Relaxed crystal structures

Y5Ge3C (C2/m), no spin, relaxed in r2SCAN:
{"group": "C2/m", "cell": {"a": 8.604, "b": 14.702, "c": 6.538, "beta": 90.68}, "sites": [["Y", "4g", 0, 0.163, 0], ["Y", "4h", 0, 0.1761, 0.5], ["Y", "4i", 0.2428, 0, 0.2874], ["Y", "8j", 0.1186, 0.3805, 0.2298], ["Ge", "4i", 0.1082, 0, 0.7365], ["Ge", "8j", 0.2001, 0.3013, 0.7528], ["C", "4i", 0.444, 0, 0.0662]]}
